Relaxed point defects in Te2SCu2K4 (I-42m)

Each is one defect in a periodic cell, named by the atoms that it adds and removes. Nearby atoms may have rearranged, and its site needn't be the most stable one. Unless it was free, the lattice is the bulk crystal's, which may come from another functional.

Ni in place of one Cu atom (Cu11K24NiS6Te12, charge -1), relaxed in r2SCAN:
54
Lattice="-10.6632 0 0 0 -10.6632 0 -5.3316 -5.3316 14.8295" pbc="T T T"
Te -9.464 -3.67 0.135
K -6.05 -3.017 0.693
Cu -0.758 -10.009 0.812
K -2.578 -4.369 0.943
K -9.906 -6.957 1.909
S -5.34 -5.863 1.89
K -8.918 -0.834 2.025
K -2.924 -8.101 2.09
K -6.699 -8.461 2.675
S -11.082 -9.659 2.974
K -2.954 -11.522 3.469
Cu -6.574 -4.935 3.617
K -9.89 -3.435 3.708
Cu -4.297 -5.987 3.924
Te -6.434 -2.193 4.105
Te -2.431 -4.214 4.36
Te -8.463 -6.284 4.973
Te -4.469 -8.397 5.272
Cu -4.913 -3.934 5.384
K -8.092 -9.818 5.739
K -11.461 -8.584 5.693
Cu -5.999 -6.278 5.842
K -8.112 -3.241 6.844
S -10.584 -11.307 6.868
K -2.742 -6.072 6.961
K -4.848 -11.528 7.157
S -5.423 -4.758 7.46
K -12.105 -3.043 7.628
K -8.398 -6.459 8.476
Cu -11.776 -10.468 8.637
Cu -9.427 -11.591 8.769
K -4.691 -7.859 8.897
Te -7.483 -9.8 9.138
Te -11.594 -7.772 9.115
Te -13.614 -11.829 10.04
Te -9.603 -13.979 10.08
Cu -9.922 -9.517 10.213
K -5.781 -14.314 10.398
Cu -11.066 -11.767 10.781
K -12.998 -4.565 11.05
S -4.85 -6.361 11.637
K -7.781 -11.671 11.734
K -13.296 -8.936 11.797
K -10.142 -6.845 12.147
S -10.373 -10.22 12.358
K -6.595 -8.6 12.532
Cu -6.028 -5.441 13.343
K -9.471 -14.015 13.572
K -12.985 -11.911 13.71
Cu -14.517 -6.636 13.713
Te -5.96 -13.316 13.837
Ni -14.7 -14.809 14.193
Te -12.407 -15.632 14.365
Te -8.072 -6.316 14.787

Ni in place of one Cu atom (Cu11K24NiS6Te12, charge +3), loosely relaxed in r2SCAN:
54
Lattice="-10.6632 0 0 0 -10.6632 0 -5.3316 -5.3316 14.8295" pbc="T T T"
K -5.667 -7.504 0.014
Te -0.246 -3.137 0.493
Te -9.841 -7.7 0.709
Te -7.472 -10.921 0.965
Cu -1.115 -0.696 1.051
K -7.507 -3.943 1.454
Ni -9.727 -10.026 1.695
K -2.136 -7.277 2.469
K -3.077 -3.472 2.485
S -4.929 -5.804 2.577
S -11.42 -10.158 3.042
K -4.446 -10.132 3.02
K -7.418 -7.352 3.008
K -10.937 -2.804 3.943
Cu -5.728 -4.343 4.259
K -7.711 -11.453 4.359
K -10.083 -7.495 4.708
Cu -4.581 -6.525 4.771
Te -8.246 -4.468 4.882
S -10.737 -10.557 5.089
Te -4.569 -2.124 5.165
Te -2.177 -5.688 5.664
Te -6.231 -8.408 5.822
K -2.874 -9.149 6.345
Cu -6.546 -5.844 6.357
Cu -4.358 -4.451 6.46
K -12.467 -12.541 7.146
K -7.062 -13.039 7.434
K -9.899 -5.084 7.774
K -9.125 -9.627 7.858
S -5.663 -4.937 8.248
K -13.442 -6.02 9.145
K -6.044 -7.901 9.176
Te -13.753 -9.932 9.694
K -4.366 -13.269 9.876
Cu -11.553 -8.908 10.057
Te -11.377 -13.611 10.235
Te -9.76 -7.253 10.401
Cu -9.543 -12.022 10.564
Te -7.3 -11.013 10.643
K -7.726 -4.192 11.132
Cu -11.826 -11.153 11.189
Cu -9.618 -9.696 11.454
S -4.83 -5.39 12.324
K -13.252 -7.789 12.461
K -7.039 -7.458 12.562
K -15.019 -10.842 12.884
K -13.11 -14.42 12.996
S -11.085 -10.212 13.12
K -8.014 -11.361 13.995
K -10.236 -7.16 13.953
Cu -5.711 -14.832 14.081
Cu -15.068 -6.244 14.447
Te -8.218 -15.163 14.736

Ni in place of one Cu atom (Cu11K24NiS6Te12, charge +1), relaxed in r2SCAN:
54
Lattice="-10.6632 0 0 0 -10.6632 0 -5.3316 -5.3316 14.8295" pbc="T T T"
Te -7.947 -9.563 0.103
Te -0.64 -7.587 0.303
Cu -0.818 -1.187 0.389
K -4.764 -7.3 0.475
K -8.023 -6.02 0.83
Ni -10.224 -9.722 1.107
S -5.37 -4.638 1.827
K -2.776 -9.663 1.976
K -7.971 -1.962 1.966
K -11.13 -4.522 2.232
S -10.855 -11.223 2.539
K -3.761 -2.274 2.647
K -7.632 -9.444 3.63
Cu -4.219 -5.573 3.619
Cu -6.49 -4.402 3.804
K -11.255 -8.136 4.136
Te -4.472 -8.183 4.221
Te -8.456 -6.121 4.228
Te -2.303 -4.332 5.023
Te -6.27 -2.061 5.112
Cu -6.047 -6.465 5.38
K -10.048 -1.98 5.448
K -2.75 -11.478 5.816
Cu -4.798 -4.244 5.819
S -10.75 -9.982 6.78
K -8.086 -4.308 6.834
K -2.726 -7.242 6.913
K -5.815 -9.826 7.144
S -5.476 -5.717 7.471
K -9.126 -7.597 7.581
K -12.995 -4.126 8.477
Cu -9.614 -10.959 8.551
Cu -11.874 -9.748 8.74
K -5.991 -13.475 8.964
Te -9.818 -13.567 9.185
Te -13.82 -11.484 9.173
Te -7.684 -9.678 9.954
Te -11.62 -7.415 10.078
Cu -11.41 -11.837 10.323
K -4.775 -7.221 10.277
K -8.168 -6.085 10.733
Cu -10.184 -9.627 10.755
S -5.518 -4.629 11.709
K -13.465 -9.623 11.758
K -8.062 -12.6 11.864
K -11.314 -4.486 12.069
K -14.493 -12.892 12.376
S -10.858 -11.104 12.436
K -7.729 -9.318 13.375
Cu -15.071 -5.634 13.477
Cu -6.583 -15.085 13.717
K -11.283 -8.25 13.904
Te -15.197 -8.245 14.108
Te -8.629 -6.024 14.154

Ni in place of one Cu atom (Cu11K24NiS6Te12, atomic moments summing to 0.9 μB), relaxed in r2SCAN:
54
Lattice="-10.6632 0 0 0 -10.6632 0 -5.3316 -5.3316 14.8295" pbc="T T T"
Te -3.001 -9.612 0.073
Te -7.562 -1.125 0.17
Cu -1.075 -0.655 0.822
Ni -9.393 -10.026 0.851
K -4.489 -2.131 1.135
K -5.935 -8.486 1.251
S -5.18 -5.306 2.062
K -9.552 -2.94 2.1
K -1.135 -7.947 2.221
S -10.508 -10.754 2.634
K -8.048 -6.39 2.631
K -2.343 -4.129 2.747
K -7.598 -11.376 3.757
Cu -4.651 -6.468 3.944
Cu -5.857 -4.156 3.913
K -2.2 -10.134 4.5
Te -6.395 -8.347 4.743
Te -4.177 -2.216 4.68
Te -8.362 -4.188 5.014
Te -2.236 -6.391 5.071
Cu -6.473 -5.912 5.757
Cu -4.133 -4.675 5.801
K -9.935 -7.409 6.142
K -11.399 -3.148 6.143
S -10.925 -10.662 7.018
K -6.418 -13.121 7.052
K -4.178 -8.08 7.165
K -8.024 -9.693 7.425
S -5.364 -5.243 7.602
K -3.051 -11.899 7.799
K -8.267 -4.67 8.743
Cu -10.192 -11.846 8.828
Cu -11.391 -9.521 8.92
K -13.761 -5.92 9.53
Te -9.53 -7.702 9.632
Te -11.76 -13.826 9.662
Te -7.702 -11.821 9.869
Te -13.786 -9.561 10.11
Cu -11.919 -11.379 10.714
Cu -9.583 -10.14 10.72
K -6.247 -8.726 10.998
K -4.795 -12.918 11.154
K -9.488 -13.456 12.042
S -5.141 -5.33 11.951
K -11.662 -7.832 12.108
K -7.992 -6.332 12.393
S -10.781 -10.733 12.549
K -12.986 -14.751 12.706
K -13.669 -9.941 13.673
Cu -15.324 -6.517 13.824
Cu -5.833 -14.888 13.851
K -8.429 -11.213 14.422
Te -6.44 -8.422 14.514
Te -14.884 -12.912 14.672
